Relaxed structures: Cmce P(010) on P-43m Cu3NbS4(110)

3 cells of P(010) on 1 of Cu3NbS4(110), with [10-1] along [001]; the film is strained by −0.8% and −4.3% in the plane and +1.2% along its normal. The learned potential PET-MAD placed the film on the substrate, for up to three pairs of terminations. DFT then relaxed up to 6 Å on each side of the interface, with the rest of the substrate held and the rest of the film rigid, and the same atoms of each slab alone.

The interface (Cu15Nb5P60S20), relaxed in r2SCAN+rVV10:
100
Lattice="5.4478 0 0 0 7.7043 0 0 0 60.48" pbc="T T F"
S 4.175 4.192 7.728
Cu 2.966 5.982 8.168
S 1.358 2.036 9.618
Nb 2.737 3.847 9.55
Cu 0.012 3.936 9.653
S 1.399 5.806 9.725
Cu 2.665 1.929 11.521
S 4.035 3.815 11.47
S 4.059 0.001 11.588
Cu 2.767 5.737 11.577
Cu 0 0 13.47
Nb 2.724 0 13.47
S 1.389 1.887 13.47
S 1.389 5.817 13.47
S 4.059 0 15.357
Cu 2.724 1.926 15.396
S 4.059 3.852 15.435
Cu 2.724 5.778 15.396
S 1.389 1.965 17.322
Cu 0 3.852 17.322
Nb 2.724 3.852 17.322
S 1.389 5.74 17.322
Cu 2.724 1.926 19.248
S 4.059 3.852 19.21
Cu 2.724 5.778 19.248
S 4.059 0 19.287
Cu 0 0 21.174
Nb 2.724 0 21.174
S 1.389 1.887 21.174
S 1.389 5.817 21.174
Cu 2.757 1.99 23.014
S 4.07 0.038 23.057
S 4.056 3.931 23.055
Cu 2.735 5.835 23.184
Cu 0.106 3.904 24.811
S 1.41 1.987 24.869
Nb 2.811 3.782 25.015
S 1.543 5.722 25.256
S 4.316 3.696 26.71
Cu 2.619 5.237 27.418
P 3.712 1.123 28.995
P 1.571 1.534 28.981
P 3.399 6.655 29.034
P 1.838 3.701 29.113
P 0.069 6.181 29.086
P 5.157 4.061 29.379
P 0.991 1.144 31.142
P 4.288 1.48 31.194
P 2.783 6.228 31.17
P 0.665 6.701 31.183
P 2.452 4.09 31.254
P 4.576 3.63 31.479
P 2.621 0.338 34.482
P 2.929 2.482 34.472
P 0.805 2.906 34.482
P 1.113 5.051 34.472
P 4.437 5.475 34.482
P 4.745 7.619 34.472
P 5.347 0.337 36.606
P 0.206 2.479 36.617
P 3.531 2.905 36.606
P 3.838 5.047 36.617
P 1.715 5.473 36.606
P 2.022 7.615 36.617
P 3.837 1.198 39.865
P 1.713 1.622 39.875
P 2.021 3.767 39.865
P 5.345 4.191 39.875
P 0.205 6.335 39.865
P 3.529 6.759 39.875
P 1.114 1.195 42.01
P 4.439 1.621 42
P 4.746 3.763 42.01
P 2.623 4.189 42
P 2.93 6.331 42.01
P 0.807 6.757 42
P 2.621 0.338 45.269
P 2.929 2.482 45.259
P 0.805 2.906 45.269
P 1.113 5.051 45.259
P 4.437 5.475 45.269
P 4.745 7.619 45.259
P 5.347 0.337 47.393
P 0.206 2.479 47.404
P 3.531 2.905 47.393
P 3.838 5.047 47.404
P 1.715 5.473 47.393
P 2.022 7.615 47.404
P 3.803 1.179 50.633
P 1.68 1.605 50.645
P 1.987 3.747 50.633
P 5.312 4.173 50.645
P 0.171 6.315 50.633
P 3.496 6.741 50.645
P 4.407 1.605 52.748
P 2.591 4.173 52.748
P 0.775 6.741 52.748
P 1.077 1.176 52.761
P 4.709 3.744 52.761
P 2.893 6.312 52.761

The strained slab of Cmce P(010) alone (P60), relaxed in r2SCAN+rVV10:
60
Lattice="5.4478 0 0 0 7.7043 0 0 0 38.4" pbc="T T F"
P 3.697 1.081 7.371
P 1.575 1.508 7.387
P 1.881 3.65 7.371
P 5.206 4.075 7.387
P 0.065 6.217 7.371
P 3.39 6.643 7.387
P 0.977 1.083 9.52
P 4.296 1.505 9.504
P 4.609 3.651 9.52
P 2.481 4.074 9.504
P 2.794 6.22 9.52
P 0.665 6.641 9.504
P 2.586 0.288 12.741
P 2.895 2.432 12.731
P 0.77 2.856 12.741
P 1.079 5 12.731
P 4.402 5.424 12.741
P 4.711 7.568 12.731
P 5.312 0.286 14.865
P 0.172 2.429 14.876
P 3.496 2.854 14.865
P 3.804 4.997 14.876
P 1.68 5.423 14.865
P 1.988 7.565 14.876
P 3.803 1.148 18.124
P 1.678 1.572 18.134
P 1.987 3.716 18.124
P 5.31 4.14 18.134
P 0.171 6.284 18.124
P 3.494 6.708 18.134
P 1.08 1.144 20.269
P 4.404 1.57 20.259
P 4.712 3.712 20.269
P 2.588 4.138 20.259
P 2.896 6.281 20.269
P 0.772 6.707 20.259
P 2.586 0.288 23.528
P 2.895 2.432 23.517
P 0.77 2.856 23.528
P 1.079 5 23.517
P 4.402 5.424 23.528
P 4.711 7.568 23.517
P 5.312 0.286 25.652
P 0.172 2.429 25.663
P 3.496 2.854 25.652
P 3.804 4.997 25.663
P 1.68 5.423 25.652
P 1.988 7.565 25.663
P 3.768 1.128 28.892
P 1.646 1.554 28.903
P 1.952 3.696 28.892
P 5.277 4.122 28.903
P 0.137 6.264 28.892
P 3.462 6.69 28.903
P 1.043 1.126 31.02
P 4.373 1.554 31.006
P 4.675 3.694 31.02
P 2.557 4.122 31.006
P 2.859 6.262 31.02
P 0.741 6.69 31.006
